Relaxed structures from a DFT study of Si at the Σ5 (310)[001] symmetric tilt grain boundary in fcc Ir

They can include metastable forms and reference structures, such as a clean host or a free molecule. Learned potentials proposed many of the starting structures, and made any amorphous part.

A periodic cell (Ir175Si), relaxed in r2SCAN with the first 24 atoms held:
176
Lattice="7.69 6.0794 0 -7.69 6.0794 0 0 0 27.5599" pbc="T T T"
Ir -0.961 2.527 0.591
Ir 2.884 2.526 0.591
Ir -0.961 8.606 0.591
Ir 2.884 8.606 0.591
Ir -6.729 6.672 1.089
Ir -2.884 6.672 1.089
Ir 0.961 6.672 1.089
Ir 4.806 6.672 1.089
Ir -4.806 4.866 1.811
Ir -0.961 4.866 1.811
Ir 2.884 4.866 1.811
Ir -0.961 10.945 1.811
Ir -0.961 1.826 25.749
Ir -4.806 7.905 25.749
Ir -0.961 7.905 25.749
Ir 2.884 7.905 25.749
Ir -2.884 3.633 26.471
Ir 0.961 3.632 26.471
Ir -2.884 9.712 26.471
Ir 0.961 9.712 26.471
Ir -4.806 5.566 26.968
Ir -0.961 5.566 26.968
Ir 2.884 5.566 26.968
Ir 6.729 5.566 26.968
Ir -2.882 3.016 2.317
Ir 0.961 3.016 2.317
Ir -2.883 9.097 2.315
Ir 0.962 9.097 2.314
Ir -0.961 1.217 2.926
Ir -4.805 7.302 2.913
Ir -0.961 7.301 2.914
Ir 2.882 7.302 2.913
Ir -6.73 5.45 3.54
Ir -2.885 5.449 3.541
Ir 0.959 5.449 3.541
Ir 4.804 5.449 3.54
Ir -0.963 3.637 4.186
Ir 2.882 3.637 4.185
Ir -0.963 9.716 4.19
Ir 2.881 9.716 4.185
Ir 0.971 1.829 4.763
Ir -2.884 7.904 4.76
Ir 0.959 7.903 4.758
Ir 4.794 7.908 4.764
Ir -4.808 6.068 5.36
Ir -0.962 6.073 5.362
Ir 2.884 6.069 5.359
Ir 6.727 6.075 5.358
Ir -2.885 4.255 5.975
Ir 0.959 4.256 5.976
Ir 4.805 4.256 5.981
Ir 0.959 10.335 5.981
Ir -0.964 2.418 6.607
Ir 2.887 2.416 6.604
Ir -0.963 8.498 6.612
Ir 2.879 8.495 6.604
Ir -6.73 6.695 7.172
Ir -2.883 6.697 7.178
Ir 0.956 6.697 7.177
Ir 4.804 6.695 7.174
Ir -4.811 4.861 7.802
Ir -0.962 4.856 7.805
Ir 2.884 4.861 7.802
Ir -0.963 10.923 7.811
Ir -2.892 3.036 8.421
Ir 0.962 3.034 8.421
Ir -2.881 9.119 8.432
Ir 0.953 9.118 8.431
Ir -0.965 1.198 9.018
Ir -4.806 7.284 9.023
Ir -0.965 7.317 9.042
Ir 2.878 7.284 9.023
Ir -6.754 5.463 9.584
Ir -2.89 5.474 9.59
Ir 0.963 5.474 9.59
Ir 4.829 5.461 9.584
Ir -0.964 3.658 10.238
Ir 2.892 3.662 10.23
Ir 2.871 9.741 10.23
Si -0.967 9.694 10.438
Ir 0.964 1.804 10.865
Ir -2.877 7.892 10.859
Ir 0.947 7.891 10.858
Ir 4.798 7.883 10.866
Ir 6.725 6.112 11.44
Ir -4.822 6.085 11.467
Ir -0.966 6.093 11.462
Ir 2.891 6.085 11.466
Ir 4.812 4.237 11.94
Ir 0.944 10.315 11.939
Ir -2.896 4.243 11.961
Ir 0.964 4.243 11.962
Ir -0.965 2.434 12.697
Ir 2.884 2.43 12.69
Ir -0.965 8.483 12.707
Ir 2.876 8.508 12.69
Ir -6.739 6.575 13.184
Ir -2.897 6.572 13.188
Ir 0.967 6.572 13.188
Ir 4.81 6.575 13.184
Ir -2.882 3.551 14.367
Ir 0.957 3.551 14.367
Ir -2.878 9.63 14.36
Ir 0.953 9.631 14.36
Ir -4.814 5.48 14.866
Ir -0.964 5.481 14.867
Ir 2.885 5.48 14.867
Ir 6.726 5.481 14.871
Ir 0.955 1.21 15.584
Ir -2.887 7.291 15.584
Ir 0.958 7.291 15.583
Ir 4.805 7.29 15.584
Ir -0.964 3.061 16.093
Ir 2.882 3.061 16.085
Ir -0.964 9.139 16.091
Ir 2.879 9.141 16.085
Ir -2.889 4.856 16.69
Ir 0.96 4.856 16.69
Ir 4.803 4.854 16.689
Ir 0.957 10.933 16.69
Ir -4.809 6.708 17.315
Ir -0.964 6.707 17.314
Ir 2.882 6.708 17.315
Ir 6.726 6.708 17.317
Ir -2.885 2.44 17.963
Ir 0.961 2.441 17.962
Ir -2.885 8.52 17.963
Ir 0.961 8.52 17.963
Ir -4.809 4.252 18.532
Ir -0.964 4.253 18.532
Ir 2.882 4.252 18.532
Ir -0.964 10.332 18.533
Ir -6.731 6.084 19.135
Ir -2.887 6.084 19.135
Ir 0.959 6.084 19.135
Ir 4.803 6.084 19.135
Ir -0.962 1.82 19.754
Ir -4.807 7.899 19.754
Ir -0.962 7.899 19.754
Ir 2.883 7.899 19.754
Ir -2.885 3.661 20.381
Ir 0.959 3.661 20.381
Ir -2.885 9.741 20.381
Ir 0.96 9.741 20.381
Ir -4.807 5.456 20.953
Ir -0.962 5.457 20.952
Ir 2.883 5.456 20.952
Ir 6.728 5.456 20.953
Ir 0.959 1.218 21.579
Ir -2.885 7.298 21.58
Ir 0.959 7.298 21.58
Ir 4.805 7.297 21.579
Ir -0.961 3.034 22.199
Ir 2.884 3.033 22.199
Ir -0.961 9.113 22.199
Ir 2.884 9.113 22.199
Ir -2.884 4.864 22.802
Ir 0.961 4.864 22.802
Ir 4.806 4.864 22.802
Ir 0.961 10.944 22.802
Ir -4.808 6.677 23.371
Ir -0.963 6.677 23.371
Ir 2.882 6.677 23.371
Ir 6.727 6.677 23.371
Ir -2.884 2.409 24.019
Ir 0.961 2.409 24.019
Ir -2.884 8.488 24.019
Ir 0.961 8.489 24.019
Ir -4.806 4.262 24.645
Ir -0.961 4.261 24.644
Ir 2.885 4.262 24.644
Ir -0.961 10.341 24.645
Ir -6.728 6.056 25.243
Ir -2.883 6.056 25.243
Ir 0.962 6.056 25.243
Ir 4.807 6.056 25.243

A periodic cell (Ir176Si), relaxed in r2SCAN with the first 24 atoms held:
177
Lattice="7.69 6.0794 0 -7.69 6.0794 0 0 0 27.5599" pbc="T T T"
Ir -0.961 2.527 0.591
Ir 2.884 2.526 0.591
Ir -0.961 8.606 0.591
Ir 2.884 8.606 0.591
Ir -6.729 6.672 1.089
Ir -2.884 6.672 1.089
Ir 0.961 6.672 1.089
Ir 4.806 6.672 1.089
Ir -4.806 4.866 1.811
Ir -0.961 4.866 1.811
Ir 2.884 4.866 1.811
Ir -0.961 10.945 1.811
Ir -0.961 1.826 25.749
Ir -4.806 7.905 25.749
Ir -0.961 7.905 25.749
Ir 2.884 7.905 25.749
Ir -2.884 3.633 26.471
Ir 0.961 3.632 26.471
Ir -2.884 9.712 26.471
Ir 0.961 9.712 26.471
Ir -4.806 5.566 26.968
Ir -0.961 5.566 26.968
Ir 2.884 5.566 26.968
Ir 6.729 5.566 26.968
Ir -2.882 3.014 2.306
Ir 0.963 3.014 2.308
Ir -2.884 9.094 2.308
Ir 0.962 9.094 2.306
Ir -0.959 1.218 2.905
Ir -4.806 7.297 2.907
Ir -0.964 7.297 2.905
Ir 2.884 7.296 2.903
Ir -6.73 5.443 3.531
Ir -2.886 5.443 3.531
Ir 0.959 5.441 3.534
Ir 4.805 5.441 3.534
Ir -0.962 3.626 4.177
Ir 2.882 3.626 4.178
Ir -0.963 9.707 4.177
Ir 2.882 9.706 4.173
Ir 0.961 1.813 4.744
Ir -2.885 7.892 4.745
Ir 0.959 7.893 4.735
Ir 4.808 7.893 4.735
Ir -4.807 6.061 5.345
Ir -0.964 6.06 5.343
Ir 2.883 6.057 5.346
Ir 6.729 6.061 5.343
Ir -2.886 4.244 5.957
Ir 0.958 4.24 5.963
Ir 4.806 4.24 5.963
Ir 0.96 10.323 5.957
Ir -0.959 2.399 6.588
Ir 2.882 2.394 6.59
Ir -0.966 8.478 6.588
Ir 2.882 8.484 6.566
Ir 0.956 6.681 7.149
Ir 4.807 6.682 7.149
Ir -6.732 6.68 7.16
Ir -2.885 6.679 7.159
Ir -4.808 4.839 7.779
Ir -0.965 4.837 7.778
Ir 2.882 4.832 7.781
Ir -0.962 10.915 7.778
Ir -2.898 3.015 8.382
Ir 0.96 3.02 8.412
Ir -2.889 9.099 8.411
Ir 0.97 9.094 8.382
Ir -0.958 1.189 9.004
Ir -4.81 7.27 9.015
Ir -0.971 7.268 9.004
Ir 2.88 7.276 8.951
Ir -6.729 5.451 9.57
Ir -2.888 5.451 9.57
Ir 0.957 5.456 9.56
Ir 4.806 5.456 9.559
Ir -0.998 3.626 10.179
Ir 2.881 3.636 10.194
Ir -0.93 9.704 10.179
Ir 2.882 9.696 10.206
Ir 0.958 7.865 10.837
Ir 4.802 7.864 10.838
Ir 0.96 1.769 10.853
Ir -2.89 7.848 10.852
Ir -4.811 6.011 11.414
Ir -0.97 6.066 11.439
Ir 2.879 6.148 11.385
Ir 6.728 6.065 11.439
Ir -2.889 4.21 11.944
Ir 0.836 4.223 11.939
Ir 4.921 4.222 11.939
Ir 0.956 10.289 11.944
Ir -0.966 2.408 12.675
Ir -0.963 8.489 12.676
Ir 2.88 8.529 12.692
Ir -4.811 8.315 12.758
Si 2.879 4.526 13.075
Ir -6.743 6.521 13.185
Ir -2.877 6.522 13.184
Ir 0.939 6.593 13.197
Ir 4.823 6.593 13.198
Ir 0.912 3.545 14.395
Ir -2.884 3.562 14.37
Ir -2.837 9.626 14.395
Ir 0.959 9.641 14.37
Ir -4.809 5.487 14.889
Ir -0.97 5.501 14.905
Ir 6.733 5.501 14.905
Ir 2.881 5.586 15.031
Ir 0.951 1.217 15.595
Ir -2.881 7.297 15.594
Ir 0.95 7.319 15.624
Ir 4.81 7.32 15.624
Ir -0.973 3.081 16.135
Ir 2.881 3.06 16.144
Ir -0.955 9.161 16.135
Ir 2.881 9.162 16.111
Ir -2.892 4.869 16.712
Ir 0.95 4.879 16.746
Ir 4.811 4.879 16.746
Ir 0.963 10.948 16.712
Ir -4.809 6.723 17.329
Ir -0.968 6.722 17.341
Ir 6.73 6.723 17.342
Ir 2.882 6.771 17.412
Ir -2.885 2.463 17.997
Ir 0.96 2.455 17.981
Ir -2.885 8.535 17.981
Ir 0.961 8.542 17.996
Ir -4.809 4.271 18.556
Ir -0.967 4.27 18.562
Ir 2.881 4.271 18.558
Ir -0.961 10.349 18.562
Ir -6.73 6.098 19.154
Ir -2.889 6.098 19.153
Ir 0.957 6.103 19.167
Ir 4.806 6.103 19.166
Ir -0.961 1.835 19.777
Ir -4.807 7.912 19.771
Ir -0.964 7.914 19.777
Ir 2.883 7.929 19.813
Ir -2.886 3.677 20.408
Ir 0.958 3.674 20.4
Ir -2.885 9.753 20.4
Ir 0.96 9.756 20.408
Ir -4.807 5.471 20.971
Ir -0.964 5.47 20.973
Ir 2.883 5.47 20.974
Ir 6.73 5.47 20.973
Ir 0.959 1.229 21.594
Ir -2.885 7.309 21.593
Ir 0.957 7.311 21.603
Ir 4.807 7.311 21.604
Ir -0.961 3.044 22.215
Ir 2.884 3.042 22.21
Ir -0.961 9.124 22.215
Ir 2.884 9.126 22.22
Ir -2.885 4.875 22.82
Ir 0.96 4.872 22.816
Ir 4.807 4.872 22.815
Ir 0.962 10.955 22.82
Ir -4.808 6.685 23.381
Ir -0.965 6.684 23.383
Ir 2.882 6.683 23.385
Ir 6.728 6.684 23.383
Ir -2.884 2.418 24.032
Ir 0.961 2.416 24.028
Ir -2.884 8.495 24.027
Ir 0.961 8.497 24.032
Ir -4.806 4.267 24.654
Ir -0.96 4.267 24.653
Ir 2.884 4.265 24.651
Ir -0.961 10.346 24.653
Ir -6.727 6.062 25.253
Ir -2.883 6.062 25.254
Ir 0.962 6.061 25.251
Ir 4.807 6.061 25.251

A slab (Ir176Si), relaxed in r2SCAN with the first 24 atoms held:
177
Lattice="7.69 6.0794 0 -7.69 6.0794 0 0 0 39.18" pbc="T T F"
Ir -0.961 1.838 17.777
Ir -4.806 7.916 17.777
Ir -0.96 7.917 17.777
Ir 2.884 7.917 17.777
Ir -2.883 3.642 18.5
Ir 0.962 3.641 18.5
Ir -2.883 9.721 18.5
Ir 0.962 9.721 18.5
Ir -4.806 5.579 18.999
Ir -0.961 5.579 18.999
Ir 2.884 5.579 18.999
Ir 6.73 5.579 18.999
Ir -0.961 2.539 20.18
Ir 2.884 2.539 20.18
Ir -0.96 8.618 20.18
Ir 2.884 8.618 20.18
Ir -6.728 6.681 20.678
Ir -2.883 6.681 20.678
Ir 0.962 6.681 20.678
Ir 4.807 6.681 20.678
Ir -4.806 4.878 21.401
Ir -0.961 4.878 21.401
Ir 2.884 4.877 21.401
Ir -0.96 10.957 21.401
Ir -2.888 3.672 6.49
Ir 0.957 3.672 6.49
Ir -2.888 9.751 6.49
Ir 0.957 9.751 6.49
Ir -4.81 5.445 7.03
Ir -0.965 5.445 7.03
Ir 2.88 5.445 7.03
Ir 6.725 5.445 7.03
Ir 0.959 1.213 7.559
Ir -2.886 7.293 7.559
Ir 0.959 7.293 7.559
Ir 4.804 7.293 7.559
Ir -0.965 3.026 8.089
Ir 2.88 3.026 8.089
Ir -0.965 9.105 8.089
Ir 2.88 9.105 8.089
Ir -2.885 4.899 8.76
Ir 0.96 4.899 8.76
Ir 4.805 4.899 8.76
Ir 0.96 10.979 8.76
Ir -4.807 6.736 9.355
Ir -0.962 6.736 9.355
Ir 2.883 6.736 9.355
Ir 6.728 6.736 9.355
Ir -2.885 2.439 9.961
Ir 0.96 2.439 9.961
Ir -2.885 8.519 9.961
Ir 0.96 8.519 9.961
Ir -4.807 4.262 10.563
Ir -0.962 4.262 10.563
Ir 2.883 4.262 10.563
Ir -0.962 10.341 10.563
Ir -6.73 6.092 11.167
Ir -2.885 6.092 11.167
Ir 0.96 6.092 11.167
Ir 4.805 6.092 11.167
Ir -0.963 1.833 11.796
Ir -4.808 7.912 11.796
Ir -0.963 7.912 11.796
Ir 2.882 7.912 11.796
Ir -2.885 3.655 12.393
Ir 0.96 3.655 12.393
Ir -2.885 9.735 12.393
Ir 0.96 9.735 12.393
Ir -4.806 5.466 12.984
Ir -0.961 5.466 12.983
Ir 2.884 5.466 12.983
Ir 6.728 5.466 12.984
Ir 0.96 1.23 13.616
Ir -2.885 7.309 13.616
Ir 0.96 7.309 13.616
Ir 4.805 7.309 13.616
Ir -0.962 3.044 14.23
Ir 2.883 3.044 14.23
Ir -0.962 9.123 14.23
Ir 2.883 9.123 14.23
Ir -2.885 4.872 14.827
Ir 0.96 4.872 14.826
Ir 4.805 4.872 14.827
Ir 0.96 10.951 14.827
Ir -4.806 6.686 15.398
Ir -0.961 6.686 15.398
Ir 2.884 6.685 15.398
Ir 6.729 6.685 15.398
Ir -2.884 2.422 16.051
Ir 0.961 2.422 16.051
Ir -2.884 8.502 16.051
Ir 0.961 8.502 16.051
Ir -4.806 4.273 16.672
Ir -0.961 4.273 16.672
Ir 2.885 4.273 16.672
Ir -0.96 10.353 16.672
Ir -6.729 6.066 17.275
Ir -2.884 6.066 17.275
Ir 0.961 6.066 17.275
Ir 4.806 6.066 17.275
Ir -2.884 3.027 21.904
Ir 0.961 3.026 21.905
Ir -2.883 9.105 21.904
Ir 0.962 9.106 21.904
Ir -0.96 1.233 22.506
Ir -4.805 7.312 22.507
Ir -0.962 7.313 22.506
Ir 2.885 7.311 22.503
Ir -6.728 5.461 23.129
Ir -2.884 5.46 23.129
Ir 0.96 5.46 23.129
Ir 4.808 5.46 23.128
Ir -0.963 3.645 23.783
Ir 2.884 3.646 23.782
Ir -0.96 9.725 23.783
Ir 2.884 9.726 23.777
Ir 0.959 7.91 24.348
Ir 4.806 7.91 24.349
Ir 0.961 1.832 24.354
Ir -2.885 7.911 24.354
Ir -4.806 6.087 24.946
Ir -0.965 6.083 24.949
Ir 2.883 6.084 24.946
Ir 6.731 6.083 24.949
Ir -2.889 4.269 25.564
Ir 0.958 4.268 25.564
Ir 4.808 4.268 25.564
Ir 0.964 10.348 25.564
Ir -0.96 2.426 26.198
Ir 2.883 2.424 26.2
Ir -0.963 8.505 26.199
Ir 2.884 8.51 26.18
Ir -6.732 6.696 26.79
Ir -2.883 6.696 26.791
Ir 0.958 6.695 26.779
Ir 4.808 6.696 26.78
Ir -4.808 4.877 27.385
Ir -0.965 4.872 27.386
Ir 2.882 4.869 27.379
Ir -0.96 10.951 27.387
Ir -2.889 3.056 28.005
Ir 0.956 3.052 28.02
Ir -2.882 9.13 28.018
Ir 0.965 9.136 28.006
Ir -0.965 1.219 28.624
Ir -4.807 7.302 28.63
Ir -0.959 7.298 28.624
Ir 2.881 7.323 28.568
Ir -6.729 5.484 29.224
Ir -2.886 5.484 29.224
Ir 0.96 5.478 29.208
Ir 4.804 5.477 29.207
Ir -0.978 3.689 29.818
Ir 2.884 3.677 29.806
Ir -0.948 9.768 29.818
Ir 2.883 9.772 29.824
Ir 0.956 1.856 30.438
Ir -2.881 7.935 30.439
Ir 0.968 7.934 30.424
Ir 4.796 7.934 30.425
Ir 2.881 6.124 30.98
Ir -4.808 6.075 31.096
Ir -0.941 6.06 31.115
Ir 6.702 6.059 31.114
Ir 0.922 4.234 31.647
Ir 4.84 4.234 31.647
Ir -2.888 4.256 31.626
Ir 0.962 10.336 31.625
Ir 2.881 8.53 32.148
Ir -0.991 2.385 32.159
Ir 2.881 2.431 32.212
Ir -0.938 8.465 32.158
Ir -6.745 6.691 32.697
Ir -2.874 6.689 32.697
Ir 1.02 6.674 32.729
Ir 4.742 6.674 32.73
Si 2.88 4.83 33.05

A slab (Ir176Si), relaxed in r2SCAN with the first 24 atoms held:
177
Lattice="7.69 6.0794 0 -7.69 6.0794 0 0 0 39.18" pbc="T T F"
Ir -0.961 1.838 17.777
Ir -4.806 7.916 17.777
Ir -0.96 7.917 17.777
Ir 2.884 7.917 17.777
Ir -2.883 3.642 18.5
Ir 0.962 3.641 18.5
Ir -2.883 9.721 18.5
Ir 0.962 9.721 18.5
Ir -4.806 5.579 18.999
Ir -0.961 5.579 18.999
Ir 2.884 5.579 18.999
Ir 6.73 5.579 18.999
Ir -0.961 2.539 20.18
Ir 2.884 2.539 20.18
Ir -0.96 8.618 20.18
Ir 2.884 8.618 20.18
Ir -6.728 6.681 20.678
Ir -2.883 6.681 20.678
Ir 0.962 6.681 20.678
Ir 4.807 6.681 20.678
Ir -4.806 4.878 21.401
Ir -0.961 4.878 21.401
Ir 2.884 4.877 21.401
Ir -0.96 10.957 21.401
Si 0.958 5.852 5.648
Ir 0.96 3.609 6.463
Ir -2.911 3.663 6.487
Ir -2.864 9.742 6.488
Ir 0.957 9.8 6.483
Ir -0.994 5.449 6.976
Ir 2.911 5.449 6.975
Ir 6.725 5.45 7.037
Ir -4.81 5.451 7.036
Ir 0.959 7.348 7.491
Ir 0.957 1.184 7.571
Ir -2.897 7.297 7.565
Ir 4.815 7.297 7.565
Ir -0.967 3.024 8.084
Ir 2.885 3.024 8.086
Ir -0.962 9.114 8.101
Ir 2.878 9.114 8.101
Ir -2.906 4.895 8.769
Ir 0.96 4.901 8.752
Ir 4.824 4.896 8.771
Ir 0.96 10.972 8.777
Ir -0.961 6.732 9.345
Ir 2.88 6.732 9.345
Ir -4.808 6.738 9.361
Ir 6.727 6.739 9.362
Ir -2.888 2.441 9.962
Ir 0.961 2.444 9.955
Ir -2.88 8.52 9.962
Ir 0.96 8.52 9.976
Ir -4.814 4.262 10.577
Ir -0.962 4.263 10.55
Ir 2.882 4.263 10.552
Ir -0.957 10.341 10.576
Ir -6.73 6.099 11.171
Ir -2.877 6.093 11.165
Ir 0.96 6.09 11.154
Ir 4.796 6.092 11.166
Ir -0.965 1.835 11.796
Ir -4.806 7.914 11.795
Ir -0.961 7.91 11.8
Ir 2.881 7.91 11.8
Ir -2.883 3.655 12.392
Ir 0.96 3.655 12.392
Ir -2.887 9.734 12.392
Ir 0.96 9.739 12.398
Ir -4.802 5.468 12.985
Ir -0.96 5.465 12.981
Ir 2.882 5.466 12.982
Ir 6.724 5.469 12.985
Ir 0.96 1.232 13.617
Ir -2.887 7.309 13.617
Ir 0.961 7.308 13.612
Ir 4.807 7.309 13.617
Ir -0.961 3.044 14.231
Ir 2.882 3.044 14.23
Ir -0.963 9.123 14.232
Ir 2.884 9.124 14.232
Ir -2.883 4.872 14.826
Ir 0.96 4.873 14.825
Ir 4.804 4.872 14.827
Ir 0.96 10.95 14.824
Ir -4.807 6.686 15.398
Ir -0.961 6.686 15.397
Ir 2.883 6.686 15.397
Ir 6.729 6.685 15.398
Ir -2.882 2.423 16.052
Ir 0.96 2.423 16.051
Ir -2.886 8.501 16.052
Ir 0.961 8.501 16.052
Ir -4.806 4.273 16.671
Ir -0.961 4.274 16.672
Ir 2.884 4.274 16.672
Ir -0.96 10.352 16.671
Ir -6.729 6.065 17.274
Ir -2.884 6.067 17.275
Ir 0.961 6.066 17.274
Ir 4.807 6.066 17.274
Ir -2.884 3.026 21.904
Ir 0.961 3.026 21.904
Ir -2.884 9.106 21.904
Ir 0.961 9.106 21.904
Ir -0.961 1.233 22.507
Ir -4.805 7.313 22.507
Ir -0.961 7.313 22.507
Ir 2.884 7.312 22.507
Ir -6.729 5.462 23.127
Ir -2.884 5.462 23.127
Ir 0.961 5.462 23.127
Ir 4.806 5.461 23.127
Ir -0.961 3.646 23.781
Ir 2.884 3.646 23.781
Ir -0.961 9.725 23.781
Ir 2.884 9.725 23.781
Ir 0.96 1.832 24.352
Ir -2.885 7.912 24.352
Ir 0.96 7.911 24.352
Ir 4.805 7.912 24.352
Ir -4.807 6.084 24.948
Ir -0.962 6.084 24.948
Ir 2.883 6.084 24.948
Ir 6.728 6.084 24.948
Ir -2.885 4.269 25.562
Ir 0.96 4.269 25.562
Ir 4.805 4.269 25.562
Ir 0.96 10.349 25.562
Ir -0.961 2.426 26.195
Ir 2.884 2.426 26.195
Ir -0.961 8.505 26.195
Ir 2.884 8.505 26.195
Ir -6.73 6.695 26.785
Ir -2.885 6.695 26.785
Ir 0.96 6.695 26.785
Ir 4.805 6.695 26.785
Ir -4.808 4.872 27.382
Ir -0.963 4.872 27.382
Ir 2.882 4.872 27.382
Ir -0.963 10.952 27.382
Ir -2.885 3.052 28.012
Ir 0.96 3.052 28.012
Ir -2.885 9.131 28.012
Ir 0.96 9.131 28.012
Ir -0.962 1.222 28.615
Ir -4.807 7.301 28.615
Ir -0.962 7.301 28.615
Ir 2.883 7.301 28.615
Ir -6.729 5.479 29.217
Ir -2.885 5.479 29.217
Ir 0.96 5.479 29.217
Ir 4.805 5.479 29.217
Ir -0.962 3.696 29.823
Ir 2.883 3.696 29.822
Ir -0.962 9.775 29.822
Ir 2.883 9.775 29.823
Ir 0.96 1.859 30.418
Ir -2.885 7.939 30.418
Ir 0.96 7.939 30.418
Ir 4.805 7.939 30.418
Ir -4.81 6.066 31.089
Ir -0.964 6.066 31.089
Ir 2.88 6.066 31.089
Ir 6.725 6.066 31.089
Ir -2.886 4.253 31.619
Ir 0.959 4.253 31.619
Ir 4.804 4.253 31.619
Ir 0.959 10.332 31.619
Ir -0.965 2.405 32.148
Ir 2.88 2.405 32.148
Ir -0.965 8.485 32.148
Ir 2.88 8.485 32.148
Ir -6.733 6.71 32.688
Ir -2.888 6.711 32.688
Ir 0.958 6.71 32.688
Ir 4.802 6.711 32.688

A slab (Ir175Si), relaxed in r2SCAN with the first 24 atoms held:
176
Lattice="7.69 6.0794 0 -7.69 6.0794 0 0 0 39.18" pbc="T T F"
Ir -0.961 1.838 17.777
Ir -4.806 7.916 17.777
Ir -0.96 7.917 17.777
Ir 2.884 7.917 17.777
Ir -2.883 3.642 18.5
Ir 0.962 3.641 18.5
Ir -2.883 9.721 18.5
Ir 0.962 9.721 18.5
Ir -4.806 5.579 18.999
Ir -0.961 5.579 18.999
Ir 2.884 5.579 18.999
Ir 6.73 5.579 18.999
Ir -0.961 2.539 20.18
Ir 2.884 2.539 20.18
Ir -0.96 8.618 20.18
Ir 2.884 8.618 20.18
Ir -6.728 6.681 20.678
Ir -2.883 6.681 20.678
Ir 0.962 6.681 20.678
Ir 4.807 6.681 20.678
Ir -4.806 4.878 21.401
Ir -0.961 4.878 21.401
Ir 2.884 4.877 21.401
Ir -0.96 10.957 21.401
Ir -2.888 3.672 6.489
Ir 0.957 3.672 6.49
Ir -2.888 9.752 6.489
Ir 0.957 9.751 6.489
Ir -4.81 5.445 7.029
Ir -0.965 5.445 7.029
Ir 2.88 5.445 7.029
Ir 6.725 5.445 7.029
Ir 0.959 1.213 7.558
Ir -2.886 7.293 7.558
Ir 0.959 7.293 7.558
Ir 4.804 7.293 7.558
Ir -0.965 3.026 8.088
Ir 2.88 3.026 8.088
Ir -0.965 9.106 8.088
Ir 2.88 9.106 8.088
Ir -2.885 4.899 8.759
Ir 0.96 4.899 8.759
Ir 4.805 4.899 8.759
Ir 0.96 10.979 8.759
Ir -4.807 6.736 9.355
Ir -0.962 6.736 9.355
Ir 2.883 6.736 9.355
Ir 6.728 6.736 9.355
Ir -2.885 2.44 9.96
Ir 0.96 2.439 9.96
Ir -2.885 8.519 9.96
Ir 0.96 8.519 9.96
Ir -4.807 4.262 10.563
Ir -0.962 4.262 10.563
Ir 2.883 4.262 10.563
Ir -0.962 10.341 10.563
Ir -6.73 6.092 11.166
Ir -2.885 6.092 11.166
Ir 0.96 6.092 11.166
Ir 4.805 6.092 11.166
Ir -0.963 1.833 11.795
Ir -4.808 7.913 11.796
Ir -0.963 7.913 11.795
Ir 2.882 7.913 11.795
Ir -2.885 3.655 12.393
Ir 0.96 3.655 12.393
Ir -2.885 9.735 12.393
Ir 0.96 9.735 12.393
Ir -4.806 5.466 12.983
Ir -0.961 5.466 12.983
Ir 2.884 5.466 12.983
Ir 6.728 5.466 12.983
Ir 0.96 1.23 13.615
Ir -2.885 7.309 13.615
Ir 0.96 7.309 13.616
Ir 4.805 7.309 13.615
Ir -0.962 3.044 14.23
Ir 2.883 3.044 14.23
Ir -0.962 9.123 14.23
Ir 2.883 9.123 14.23
Ir -2.885 4.872 14.826
Ir 0.96 4.872 14.826
Ir 4.805 4.872 14.827
Ir 0.96 10.951 14.826
Ir -4.806 6.686 15.397
Ir -0.961 6.686 15.397
Ir 2.884 6.686 15.398
Ir 6.729 6.686 15.397
Ir -2.884 2.422 16.051
Ir 0.961 2.422 16.051
Ir -2.884 8.502 16.051
Ir 0.961 8.502 16.051
Ir -4.806 4.273 16.672
Ir -0.96 4.273 16.672
Ir 2.884 4.273 16.672
Ir -0.96 10.353 16.672
Ir -6.728 6.066 17.274
Ir -2.884 6.066 17.275
Ir 0.961 6.066 17.274
Ir 4.807 6.066 17.275
Ir -2.883 3.026 21.904
Ir 0.961 3.027 21.904
Ir -2.884 9.106 21.905
Ir 0.962 9.106 21.905
Ir -0.964 1.232 22.507
Ir -4.806 7.313 22.506
Ir -0.961 7.313 22.505
Ir 2.887 7.311 22.507
Ir -6.73 5.463 23.126
Ir -2.884 5.463 23.127
Ir 0.962 5.463 23.127
Ir 4.806 5.457 23.136
Ir -0.961 3.646 23.781
Ir 2.881 3.645 23.779
Ir -0.959 9.724 23.779
Ir 2.883 9.726 23.781
Ir -2.885 7.914 24.349
Ir 0.958 1.832 24.351
Ir 0.962 7.912 24.351
Ir 4.805 7.913 24.354
Ir -4.807 6.085 24.948
Ir -0.961 6.085 24.948
Ir 2.885 6.083 24.948
Ir 6.726 6.084 24.948
Ir -2.885 4.269 25.562
Ir 0.959 4.269 25.562
Ir 4.805 4.269 25.573
Ir 0.961 10.348 25.562
Ir -0.96 2.427 26.197
Ir 2.882 2.426 26.195
Ir -0.959 8.507 26.194
Ir 2.881 8.506 26.196
Ir -6.729 6.697 26.781
Ir -2.885 6.698 26.781
Ir 0.959 6.697 26.782
Ir 4.804 6.696 26.789
Ir -4.809 4.873 27.384
Ir -0.962 4.873 27.384
Ir 2.873 4.874 27.395
Ir -0.953 10.955 27.393
Ir 0.963 3.047 28.019
Ir -2.885 3.053 28.012
Ir 0.956 9.128 28.019
Ir -2.885 9.154 27.968
Ir -0.958 1.223 28.619
Ir -4.803 7.303 28.611
Ir -0.97 7.302 28.611
Ir 2.878 7.303 28.617
Ir -6.734 5.476 29.205
Ir -2.885 5.481 29.219
Ir 0.966 5.476 29.204
Ir 4.804 5.484 29.223
Ir -0.964 3.698 29.827
Ir 2.893 3.68 29.837
Ir -0.973 9.761 29.836
Ir 2.884 9.777 29.827
Ir 0.976 1.855 30.425
Ir -2.886 7.943 30.403
Ir 0.942 7.934 30.424
Ir 4.805 7.941 30.418
Ir -4.809 6.057 31.095
Ir -0.965 6.058 31.099
Ir 2.885 6.061 31.081
Ir 6.722 6.061 31.081
Ir -2.887 4.249 31.613
Ir 0.953 4.252 31.622
Ir 4.804 4.255 31.626
Ir 0.963 10.33 31.622
Ir -0.953 2.398 32.146
Ir 2.869 8.477 32.147
Ir 2.891 2.389 32.178
Ir -0.974 8.471 32.179
Si -2.889 6.717 32.507
Ir -6.746 6.7 32.685
Ir 0.971 6.701 32.685
Ir 4.803 6.711 32.688
